Relaxed structures from a DFT study of the reaction NH3(g) → NH2* + H* (dissociative adsorption) at two neighbouring atoms of a step's edge (bare C and bare C) on otherwise H-covered 4H-SiC(0001) with bilayer steps

They can include metastable forms and reference structures, such as a clean host or a free molecule. Learned potentials proposed many of the starting structures, and made any amorphous part.

A slab (C80H65NSi80, net moment 2 μB), relaxed in r2SCAN+rVV10 with the first 96 atoms held:
226
Lattice="12.2996 0 0 0 21.3035 0 0 0 22.5" pbc="T T F"
H 0 1.775 6
H 3.075 1.775 6
H 6.15 1.775 6
H 9.225 1.775 6
H 1.537 4.438 6
H 4.612 4.438 6
H 7.687 4.438 6
H 10.762 4.438 6
H 0 7.101 6
H 3.075 7.101 6
H 6.15 7.101 6
H 9.225 7.101 6
H 1.537 9.764 6
H 4.612 9.764 6
H 7.687 9.764 6
H 10.762 9.764 6
H 0 12.427 6
H 3.075 12.427 6
H 6.15 12.427 6
H 9.225 12.427 6
H 1.537 15.09 6
H 4.612 15.09 6
H 7.687 15.09 6
H 10.762 15.09 6
H 0 17.753 6
H 3.075 17.753 6
H 6.15 17.753 6
H 9.225 17.753 6
H 1.537 20.416 6
H 4.612 20.416 6
H 7.687 20.416 6
H 10.762 20.416 6
C 0 1.775 7.08
C 3.075 1.775 7.08
C 6.15 1.775 7.08
C 9.225 1.775 7.08
C 1.537 4.438 7.08
C 4.612 4.438 7.08
C 7.687 4.438 7.08
C 10.762 4.438 7.08
C 0 7.101 7.08
C 3.075 7.101 7.08
C 6.15 7.101 7.08
C 9.225 7.101 7.08
C 1.537 9.764 7.08
C 4.612 9.764 7.08
C 7.687 9.764 7.08
C 10.762 9.764 7.08
C 0 12.427 7.08
C 3.075 12.427 7.08
C 6.15 12.427 7.08
C 9.225 12.427 7.08
C 1.537 15.09 7.08
C 4.612 15.09 7.08
C 7.687 15.09 7.08
C 10.762 15.09 7.08
C 0 17.753 7.08
C 3.075 17.753 7.08
C 6.15 17.753 7.08
C 9.225 17.753 7.08
C 1.537 20.416 7.08
C 4.612 20.416 7.08
C 7.687 20.416 7.08
C 10.762 20.416 7.08
Si 0 0 7.707
Si 3.075 0 7.707
Si 6.15 0 7.707
Si 9.225 0 7.707
Si 1.537 2.663 7.707
Si 4.612 2.663 7.707
Si 7.687 2.663 7.707
Si 10.762 2.663 7.707
Si 0 5.326 7.707
Si 3.075 5.326 7.707
Si 6.15 5.326 7.707
Si 9.225 5.326 7.707
Si 1.537 7.989 7.707
Si 4.612 7.989 7.707
Si 7.687 7.989 7.707
Si 10.762 7.989 7.707
Si 0 10.652 7.707
Si 3.075 10.652 7.707
Si 6.15 10.652 7.707
Si 9.225 10.652 7.707
Si 1.537 13.315 7.707
Si 4.612 13.315 7.707
Si 7.687 13.315 7.707
Si 10.762 13.315 7.707
Si 0 15.978 7.707
Si 3.075 15.978 7.707
Si 6.15 15.978 7.707
Si 9.225 15.978 7.707
Si 1.537 18.641 7.707
Si 4.612 18.641 7.707
Si 7.687 18.641 7.707
Si 10.762 18.641 7.707
C 0 0.006 9.546
C 3.075 0.007 9.546
C 6.15 0.007 9.546
C 9.225 0.006 9.546
C 1.537 2.65 9.578
C 10.762 2.65 9.578
C 4.612 2.651 9.579
C 7.687 2.65 9.579
C 0 5.298 9.601
C 3.074 5.298 9.603
C 6.15 5.299 9.604
C 9.225 5.298 9.602
C 1.537 7.97 9.604
C 4.612 7.963 9.599
C 7.687 7.963 9.599
C 10.762 7.969 9.603
C 0 10.645 9.609
C 3.073 10.646 9.606
C 6.15 10.647 9.605
C 9.227 10.646 9.606
C 1.538 13.32 9.596
C 4.614 13.32 9.598
C 7.686 13.32 9.596
C 10.762 13.321 9.595
C 0 15.994 9.6
C 3.075 15.994 9.6
C 6.15 15.995 9.6
C 9.225 15.994 9.6
C 1.538 18.677 9.649
C 4.612 18.677 9.65
C 7.687 18.677 9.65
C 10.762 18.677 9.649
Si 0 1.756 10.172
Si 3.075 1.757 10.172
Si 6.15 1.758 10.172
Si 9.225 1.757 10.172
Si 1.537 4.401 10.231
Si 4.612 4.402 10.232
Si 7.688 4.402 10.232
Si 10.762 4.401 10.23
Si -0.001 7.067 10.235
Si 3.073 7.068 10.238
Si 6.15 7.069 10.241
Si 9.227 7.068 10.239
Si 1.537 9.746 10.245
Si 10.762 9.745 10.249
Si 4.612 9.754 10.231
Si 7.689 9.753 10.232
Si 0 12.429 10.208
Si 3.076 12.428 10.211
Si 6.151 12.427 10.213
Si 9.224 12.428 10.209
Si 1.538 15.1 10.214
Si 4.613 15.1 10.215
Si 7.687 15.099 10.213
Si 10.762 15.099 10.213
Si 0 17.771 10.244
Si 3.075 17.771 10.244
Si 6.15 17.772 10.244
Si 9.225 17.771 10.244
Si 1.538 20.496 10.257
Si 4.613 20.497 10.257
Si 7.687 20.497 10.257
Si 10.762 20.496 10.257
H 3.08 12.449 11.703
H 6.155 12.438 11.707
H 9.222 12.453 11.697
H 12.298 12.464 11.699
H 1.538 15.094 11.705
H 4.613 15.095 11.705
H 7.688 15.092 11.704
H 10.761 15.092 11.704
H 0 17.736 11.736
H 3.075 17.736 11.736
H 6.15 17.736 11.736
H 9.225 17.735 11.736
C 0 1.586 12.048
C 3.075 1.588 12.048
C 6.15 1.589 12.048
C 9.225 1.587 12.048
C 1.536 4.292 12.118
C 4.611 4.295 12.12
C 7.689 4.294 12.119
C 10.763 4.293 12.118
C 0 6.994 12.122
C 3.067 6.989 12.128
C 6.15 6.983 12.134
C 9.231 6.991 12.125
C 4.607 9.506 12.062
C 7.692 9.502 12.063
C 1.532 9.643 12.12
C 10.768 9.642 12.121
Si 1.537 0.519 12.347
Si 4.613 0.52 12.347
Si 7.687 0.521 12.347
Si 10.762 0.519 12.346
H 1.525 10.658 12.541
H 10.74 10.647 12.565
Si -0.001 3.361 12.719
Si 3.073 3.363 12.72
Si 6.15 3.365 12.721
Si 9.226 3.363 12.72
Si 1.53 6.083 12.739
Si 4.605 6.085 12.743
Si 7.697 6.087 12.742
Si 10.766 6.085 12.737
Si 3.06 8.781 12.76
Si 6.148 8.79 12.769
Si 9.242 8.788 12.77
Si 12.297 8.774 12.752
H 1.538 21.202 13.698
H 4.613 21.203 13.699
H 7.687 21.203 13.698
H 10.762 21.202 13.698
H 8.033 11.62 13.886
H -0.001 3.348 14.21
H 3.073 3.35 14.211
H 9.227 3.35 14.21
H 6.15 3.352 14.211
H 1.528 6.088 14.23
H 4.603 6.09 14.235
H 7.699 6.091 14.233
H 10.768 6.09 14.228
H 0.002 8.77 14.242
H 3.077 8.788 14.25
H 9.219 8.743 14.256
H 6.151 8.809 14.258
N 8.965 11.696 14.279
H 9.195 12.684 14.273
H 8.893 11.417 15.251

A slab (C80H65NSi80, net moment 2 μB), relaxed in r2SCAN+rVV10 with the first 96 atoms held:
226
Lattice="12.2996 0 0 0 21.3035 0 0 0 22.5" pbc="T T F"
H 0 1.775 6
H 3.075 1.775 6
H 6.15 1.775 6
H 9.225 1.775 6
H 1.537 4.438 6
H 4.612 4.438 6
H 7.687 4.438 6
H 10.762 4.438 6
H 0 7.101 6
H 3.075 7.101 6
H 6.15 7.101 6
H 9.225 7.101 6
H 1.537 9.764 6
H 4.612 9.764 6
H 7.687 9.764 6
H 10.762 9.764 6
H 0 12.427 6
H 3.075 12.427 6
H 6.15 12.427 6
H 9.225 12.427 6
H 1.537 15.09 6
H 4.612 15.09 6
H 7.687 15.09 6
H 10.762 15.09 6
H 0 17.753 6
H 3.075 17.753 6
H 6.15 17.753 6
H 9.225 17.753 6
H 1.537 20.416 6
H 4.612 20.416 6
H 7.687 20.416 6
H 10.762 20.416 6
C 0 1.775 7.08
C 3.075 1.775 7.08
C 6.15 1.775 7.08
C 9.225 1.775 7.08
C 1.537 4.438 7.08
C 4.612 4.438 7.08
C 7.687 4.438 7.08
C 10.762 4.438 7.08
C 0 7.101 7.08
C 3.075 7.101 7.08
C 6.15 7.101 7.08
C 9.225 7.101 7.08
C 1.537 9.764 7.08
C 4.612 9.764 7.08
C 7.687 9.764 7.08
C 10.762 9.764 7.08
C 0 12.427 7.08
C 3.075 12.427 7.08
C 6.15 12.427 7.08
C 9.225 12.427 7.08
C 1.537 15.09 7.08
C 4.612 15.09 7.08
C 7.687 15.09 7.08
C 10.762 15.09 7.08
C 0 17.753 7.08
C 3.075 17.753 7.08
C 6.15 17.753 7.08
C 9.225 17.753 7.08
C 1.537 20.416 7.08
C 4.612 20.416 7.08
C 7.687 20.416 7.08
C 10.762 20.416 7.08
Si 0 0 7.707
Si 3.075 0 7.707
Si 6.15 0 7.707
Si 9.225 0 7.707
Si 1.537 2.663 7.707
Si 4.612 2.663 7.707
Si 7.687 2.663 7.707
Si 10.762 2.663 7.707
Si 0 5.326 7.707
Si 3.075 5.326 7.707
Si 6.15 5.326 7.707
Si 9.225 5.326 7.707
Si 1.537 7.989 7.707
Si 4.612 7.989 7.707
Si 7.687 7.989 7.707
Si 10.762 7.989 7.707
Si 0 10.652 7.707
Si 3.075 10.652 7.707
Si 6.15 10.652 7.707
Si 9.225 10.652 7.707
Si 1.537 13.315 7.707
Si 4.612 13.315 7.707
Si 7.687 13.315 7.707
Si 10.762 13.315 7.707
Si 0 15.978 7.707
Si 3.075 15.978 7.707
Si 6.15 15.978 7.707
Si 9.225 15.978 7.707
Si 1.537 18.641 7.707
Si 4.612 18.641 7.707
Si 7.687 18.641 7.707
Si 10.762 18.641 7.707
C 0 0.006 9.546
C 3.075 0.007 9.546
C 6.15 0.007 9.546
C 9.225 0.007 9.546
C 1.537 2.65 9.578
C 10.762 2.65 9.578
C 4.612 2.651 9.579
C 7.687 2.651 9.579
C 0 5.298 9.602
C 3.074 5.298 9.603
C 6.15 5.299 9.604
C 9.225 5.298 9.603
C 1.538 7.969 9.604
C 4.612 7.962 9.6
C 7.687 7.963 9.599
C 10.762 7.969 9.604
C 0 10.645 9.609
C 3.073 10.646 9.606
C 6.15 10.647 9.604
C 9.227 10.646 9.606
C 1.538 13.321 9.595
C 4.613 13.32 9.597
C 7.686 13.32 9.597
C 10.761 13.32 9.596
C 0 15.994 9.6
C 3.075 15.994 9.6
C 6.15 15.994 9.6
C 9.225 15.994 9.6
C 1.538 18.677 9.649
C 4.612 18.677 9.649
C 7.687 18.677 9.649
C 10.762 18.677 9.649
Si 0 1.756 10.172
Si 3.075 1.757 10.172
Si 6.15 1.757 10.172
Si 9.225 1.757 10.172
Si 1.537 4.4 10.231
Si 4.612 4.402 10.232
Si 7.688 4.402 10.232
Si 10.763 4.401 10.231
Si 0 7.067 10.235
Si 3.073 7.067 10.238
Si 6.15 7.068 10.241
Si 9.226 7.068 10.238
Si 1.537 9.746 10.245
Si 10.762 9.746 10.245
Si 4.613 9.754 10.229
Si 7.688 9.754 10.231
Si 0 12.43 10.206
Si 3.076 12.429 10.207
Si 6.15 12.427 10.216
Si 9.223 12.428 10.212
Si 1.538 15.101 10.213
Si 4.613 15.1 10.215
Si 7.687 15.1 10.216
Si 10.762 15.1 10.214
Si 0 17.771 10.245
Si 3.075 17.771 10.245
Si 6.15 17.771 10.245
Si 9.225 17.771 10.245
Si 1.538 20.496 10.257
Si 4.613 20.497 10.257
Si 7.687 20.497 10.257
Si 10.762 20.496 10.257
H 6.148 12.437 11.707
H 9.22 12.449 11.704
H 0.002 12.463 11.699
H 3.076 12.45 11.699
H 1.538 15.092 11.704
H 4.611 15.092 11.706
H 7.687 15.095 11.706
H 10.762 15.094 11.705
H 0 17.736 11.736
H 3.075 17.735 11.736
H 6.15 17.736 11.736
H 9.225 17.736 11.736
C 0 1.586 12.048
C 3.075 1.587 12.048
C 6.15 1.589 12.048
C 9.225 1.587 12.048
C 1.536 4.292 12.118
C 4.611 4.294 12.12
C 7.689 4.295 12.12
C 10.764 4.292 12.118
C 0 6.993 12.123
C 3.067 6.988 12.127
C 6.149 6.984 12.133
C 9.233 6.989 12.128
C 4.609 9.504 12.061
C 7.693 9.505 12.062
C 1.534 9.643 12.121
C 10.768 9.643 12.121
Si 1.538 0.518 12.347
Si 4.613 0.52 12.347
Si 7.687 0.52 12.347
Si 10.762 0.518 12.347
H 1.532 10.658 12.544
H 10.772 10.658 12.543
Si 0 3.36 12.72
Si 3.074 3.362 12.72
Si 6.15 3.364 12.721
Si 9.226 3.362 12.72
Si 1.531 6.081 12.739
Si 4.606 6.084 12.743
Si 7.694 6.085 12.744
Si 10.768 6.082 12.739
Si 0 8.771 12.752
Si 3.061 8.778 12.759
Si 6.153 8.791 12.773
Si 9.239 8.781 12.762
H 4.666 11.459 13.522
H 1.538 21.201 13.698
H 4.613 21.203 13.699
H 7.687 21.203 13.699
H 10.762 21.201 13.698
H 0 3.348 14.21
H 3.073 3.35 14.211
H 6.15 3.352 14.211
H 9.227 3.35 14.211
H 1.529 6.089 14.23
H 4.602 6.09 14.234
H 7.697 6.09 14.235
H 10.772 6.088 14.23
H 0.002 8.771 14.242
H 3.08 8.783 14.249
H 3.833 12.689 14.185
H 6.144 8.805 14.26
H 9.224 8.786 14.251
N 4.489 11.945 14.395
H 4.011 11.291 15.004

A slab (C80H65NSi80, net moment 2 μB), relaxed in r2SCAN+rVV10 with the first 96 atoms held:
226
Lattice="12.2996 0 0 0 21.3035 0 0 0 22.5" pbc="T T F"
H 0 1.775 6
H 3.075 1.775 6
H 6.15 1.775 6
H 9.225 1.775 6
H 1.537 4.438 6
H 4.612 4.438 6
H 7.687 4.438 6
H 10.762 4.438 6
H 0 7.101 6
H 3.075 7.101 6
H 6.15 7.101 6
H 9.225 7.101 6
H 1.537 9.764 6
H 4.612 9.764 6
H 7.687 9.764 6
H 10.762 9.764 6
H 0 12.427 6
H 3.075 12.427 6
H 6.15 12.427 6
H 9.225 12.427 6
H 1.537 15.09 6
H 4.612 15.09 6
H 7.687 15.09 6
H 10.762 15.09 6
H 0 17.753 6
H 3.075 17.753 6
H 6.15 17.753 6
H 9.225 17.753 6
H 1.537 20.416 6
H 4.612 20.416 6
H 7.687 20.416 6
H 10.762 20.416 6
C 0 1.775 7.08
C 3.075 1.775 7.08
C 6.15 1.775 7.08
C 9.225 1.775 7.08
C 1.537 4.438 7.08
C 4.612 4.438 7.08
C 7.687 4.438 7.08
C 10.762 4.438 7.08
C 0 7.101 7.08
C 3.075 7.101 7.08
C 6.15 7.101 7.08
C 9.225 7.101 7.08
C 1.537 9.764 7.08
C 4.612 9.764 7.08
C 7.687 9.764 7.08
C 10.762 9.764 7.08
C 0 12.427 7.08
C 3.075 12.427 7.08
C 6.15 12.427 7.08
C 9.225 12.427 7.08
C 1.537 15.09 7.08
C 4.612 15.09 7.08
C 7.687 15.09 7.08
C 10.762 15.09 7.08
C 0 17.753 7.08
C 3.075 17.753 7.08
C 6.15 17.753 7.08
C 9.225 17.753 7.08
C 1.537 20.416 7.08
C 4.612 20.416 7.08
C 7.687 20.416 7.08
C 10.762 20.416 7.08
Si 0 0 7.707
Si 3.075 0 7.707
Si 6.15 0 7.707
Si 9.225 0 7.707
Si 1.537 2.663 7.707
Si 4.612 2.663 7.707
Si 7.687 2.663 7.707
Si 10.762 2.663 7.707
Si 0 5.326 7.707
Si 3.075 5.326 7.707
Si 6.15 5.326 7.707
Si 9.225 5.326 7.707
Si 1.537 7.989 7.707
Si 4.612 7.989 7.707
Si 7.687 7.989 7.707
Si 10.762 7.989 7.707
Si 0 10.652 7.707
Si 3.075 10.652 7.707
Si 6.15 10.652 7.707
Si 9.225 10.652 7.707
Si 1.537 13.315 7.707
Si 4.612 13.315 7.707
Si 7.687 13.315 7.707
Si 10.762 13.315 7.707
Si 0 15.978 7.707
Si 3.075 15.978 7.707
Si 6.15 15.978 7.707
Si 9.225 15.978 7.707
Si 1.537 18.641 7.707
Si 4.612 18.641 7.707
Si 7.687 18.641 7.707
Si 10.762 18.641 7.707
C 0 0.006 9.546
C 3.075 0.006 9.546
C 6.15 0.007 9.546
C 9.225 0.007 9.546
C 1.537 2.65 9.578
C 10.762 2.65 9.578
C 4.612 2.651 9.579
C 7.688 2.651 9.579
C 0 5.297 9.601
C 3.074 5.298 9.603
C 6.15 5.299 9.601
C 9.225 5.298 9.603
C 1.537 7.969 9.604
C 4.612 7.964 9.598
C 7.688 7.964 9.598
C 10.762 7.969 9.604
C 0 10.645 9.609
C 3.074 10.645 9.608
C 6.15 10.647 9.607
C 9.225 10.645 9.608
C 1.539 13.32 9.597
C 4.612 13.321 9.595
C 7.688 13.321 9.595
C 10.761 13.32 9.597
C 0 15.994 9.6
C 3.075 15.995 9.601
C 6.15 15.994 9.601
C 9.225 15.995 9.601
C 1.538 18.676 9.65
C 4.613 18.677 9.65
C 7.687 18.677 9.65
C 10.762 18.677 9.65
Si 0 1.756 10.172
Si 3.075 1.757 10.172
Si 6.15 1.758 10.172
Si 9.224 1.758 10.172
Si 1.538 4.401 10.23
Si 4.613 4.403 10.231
Si 7.686 4.403 10.231
Si 10.762 4.401 10.231
Si 0 7.066 10.235
Si 3.075 7.068 10.238
Si 6.15 7.07 10.244
Si 9.225 7.068 10.238
Si 1.537 9.744 10.244
Si 4.614 9.75 10.239
Si 10.762 9.745 10.244
Si 7.686 9.75 10.238
Si 0 12.428 10.206
Si 3.077 12.426 10.209
Si 6.15 12.429 10.205
Si 9.222 12.426 10.209
Si 1.538 15.1 10.214
Si 4.612 15.1 10.212
Si 7.687 15.1 10.212
Si 10.762 15.1 10.214
Si 0 17.772 10.244
Si 3.075 17.772 10.244
Si 6.15 17.772 10.244
Si 9.225 17.772 10.244
Si 1.538 20.497 10.257
Si 4.613 20.498 10.258
Si 7.687 20.498 10.258
Si 10.762 20.497 10.257
H 0 12.463 11.699
H 3.085 12.452 11.703
H 6.149 12.465 11.692
H 9.214 12.452 11.703
H 1.538 15.094 11.705
H 4.613 15.091 11.704
H 7.687 15.091 11.704
H 10.762 15.094 11.705
H 0 17.735 11.736
H 3.075 17.735 11.736
H 6.15 17.735 11.736
H 9.225 17.735 11.736
C 0 1.586 12.048
C 3.075 1.588 12.048
C 6.15 1.59 12.048
C 9.225 1.588 12.048
C 1.536 4.291 12.118
C 4.612 4.297 12.119
C 7.688 4.297 12.119
C 10.764 4.291 12.118
C 0 6.992 12.122
C 3.067 6.988 12.128
C 6.15 6.997 12.124
C 9.233 6.988 12.128
C 4.605 9.502 12.07
C 7.694 9.503 12.07
C 1.531 9.642 12.12
C 10.769 9.642 12.12
Si 1.538 0.519 12.347
Si 4.613 0.522 12.347
Si 7.687 0.522 12.347
Si 10.762 0.519 12.347
H 1.524 10.657 12.541
H 10.776 10.657 12.541
Si 0 3.36 12.719
Si 3.076 3.365 12.72
Si 6.15 3.368 12.72
Si 9.224 3.365 12.72
Si 1.533 6.081 12.738
Si 4.616 6.093 12.738
Si 7.684 6.093 12.738
Si 10.767 6.081 12.738
Si 0 8.769 12.75
Si 3.06 8.778 12.761
Si 6.15 8.819 12.807
Si 9.24 8.778 12.761
H 1.538 21.202 13.698
H 4.613 21.204 13.698
H 7.687 21.204 13.698
H 10.761 21.202 13.698
H 6.987 11.92 13.837
H 5.361 11.968 13.887
N 6.164 11.383 14.087
H 0 3.347 14.21
H 3.074 3.351 14.21
H 6.15 3.352 14.21
H 9.226 3.351 14.21
H 1.528 6.087 14.23
H 4.61 6.095 14.23
H 7.689 6.095 14.23
H 10.772 6.087 14.23
H 0 8.771 14.241
H 6.15 8.656 14.28
H 3.066 8.789 14.252
H 9.233 8.789 14.251
H 6.191 11.228 15.088
